Relaxed crystal structures

LiTi2O3(OH)3 (Cm), relaxed in r2SCAN:
{"group": "Cm", "cell": {"a": 5.216, "b": 9.044, "c": 5.062, "beta": 110.46}, "sites": [["Li", "2a", 0, 0, 0], ["Ti", "4b", 0.9821, 0.3335, 0.9454], ["O", "2a", 0.4229, 0, 0.1949], ["O", "4b", 0.8885, 0.1779, 0.1945], ["O", "2a", 0.5539, 0, 0.7615], ["O", "4b", 0.1023, 0.1834, 0.7611], ["H", "2a", 0.4824, 0, 0.402], ["H", "4b", 0.9619, 0.1773, 0.4021]]}

LiGe2O3(OH)3 (Cm), relaxed in r2SCAN:
{"group": "Cm", "cell": {"a": 5.045, "b": 8.754, "c": 4.855, "beta": 110.98}, "sites": [["Li", "2a", 0.003, 0, 0.01], ["Ge", "4b", 1.0058, 0.3334, 1.0187], ["O", "2a", 0.4453, 0, 0.2559], ["O", "4b", 0.9094, 0.1793, 0.2558], ["O", "2a", 0.5721, 0, 0.8181], ["O", "4b", 0.1182, 0.1829, 0.8163], ["H", "2a", 0.5013, 0, 0.479], ["H", "4b", 0.9905, 0.1812, 0.4813]]}

LiGe2O3(OH)3 (Cm), relaxed in r2SCAN+rVV10:
{"group": "Cm", "cell": {"a": 5.029, "b": 8.725, "c": 4.833, "beta": 111.11}, "sites": [["Li", "2a", 0.003, 0, 0.011], ["Ge", "4b", 0.0056, 0.3334, 0.0187], ["O", "2a", 0.445, 0, 0.256], ["O", "4b", 0.9098, 0.1789, 0.2557], ["O", "2a", 0.5717, 0, 0.8156], ["O", "4b", 0.1163, 0.1822, 0.8142], ["H", "2a", 0.5016, 0, 0.4818], ["H", "4b", 0.9915, 0.1808, 0.484]]}

Mg2SbO3(OH)3 (Cm), relaxed in r2SCAN+rVV10:
{"group": "Cm", "cell": {"a": 5.362, "b": 9.307, "c": 4.919, "beta": 111.87}, "sites": [["Sb", "2a", 0.994, 0, 0.982], ["Mg", "4b", 0.9955, 0.3331, 0.985], ["O", "2a", 0.3968, 0, 0.2249], ["O", "4b", 0.9179, 0.1596, 0.2247], ["O", "2a", 0.6047, 0, 0.7789], ["O", "4b", 0.0847, 0.1589, 0.778], ["H", "2a", 0.4741, 0, 0.4503], ["H", "4b", 0.9897, 0.1546, 0.4502]]}

LiMn2O3(OH)3 (Cm), relaxed in r2SCAN+rVV10:
{"group": "Cm", "cell": {"a": 4.986, "b": 8.657, "c": 4.845, "beta": 111.21}, "sites": [["Li", "2a", 0.005, 0, 0.016], ["Mn", "4b", 0.0056, 0.3335, 0.0176], ["O", "2a", 0.4338, 0, 0.2477], ["O", "4b", 0.9134, 0.1741, 0.2477], ["O", "2a", 0.5644, 0, 0.8074], ["O", "4b", 0.1146, 0.1845, 0.8068], ["H", "2a", 0.4972, 0, 0.4718], ["H", "4b", 0.9892, 0.1816, 0.473]]}
